Relaxed point defects in Ca6Sn2O (Fm-3m)

Each is one defect in a periodic cell, named by the atoms that it adds and removes. Nearby atoms may have rearranged, and its site needn't be the most stable one. Unless it was free, the lattice is the bulk crystal's, which may come from another functional.

One interstitial Ni atom (Ca36NiO6Sn12), relaxed in r2SCAN:
55
Lattice="9.8309 -4.9154 4.9154 9.8309 4.9154 -4.9154 4.9154 9.8309 4.9154" pbc="T T T"
Sn 7.385 2.485 -2.477
Sn 12.296 2.57 -2.477
Ca 9.844 4.912 -2.524
Sn 12.31 7.376 -2.483
Ca 4.977 2.533 -0.052
Ca 14.808 2.522 -0.067
Ca 9.895 7.454 -0.055
Ca 12.244 9.908 -0.051
O 9.79 0.027 0.036
Ca 2.43 0.067 -0.036
Ca 9.789 2.416 0.007
Ca 12.369 4.9 -0.028
O 14.77 4.933 -0.026
Ca 7.346 4.98 0.01
Ca 17.173 4.972 -0.025
Ca 14.742 7.347 0.024
Ca 14.84 12.349 -0.035
Ca 12.249 0.093 0.123
Sn 7.397 -2.447 2.449
Ca 9.794 -0.01 2.398
Sn 7.374 2.474 2.423
Sn 12.335 2.482 2.444
Sn 17.235 2.493 2.436
Ca 4.885 4.908 2.366
Ca 14.777 4.904 2.374
Sn 17.248 7.297 2.428
Sn 7.41 7.397 2.433
Sn 12.308 7.405 2.423
Ca 9.863 9.829 2.377
Ni 17.217 9.845 2.422
Ca 19.835 9.811 2.365
Ca 14.819 0.047 2.499
Ca 4.931 0.055 2.492
Ca 9.923 4.965 2.463
Ca 19.696 4.961 2.476
Ca 14.61 9.896 2.501
Ca 7.458 4.867 4.731
O 9.915 4.933 4.824
Ca 9.814 -2.5 4.918
Ca 12.359 -0.024 4.857
O 14.768 0.021 4.892
Ca 14.73 2.424 4.917
Ca 9.916 2.545 4.861
Ca 17.278 4.89 4.904
O 19.685 4.94 4.887
Ca 12.289 4.994 4.857
Ca 9.795 7.317 4.923
Ca 19.614 7.35 4.906
Ca 14.832 7.473 4.863
Ca 12.333 9.795 4.939
Ca 22.207 9.794 4.909
Sn 12.325 2.47 7.344
Ca 14.762 4.962 7.406
Sn 17.216 7.391 7.352
O 14.77 4.928 9.811
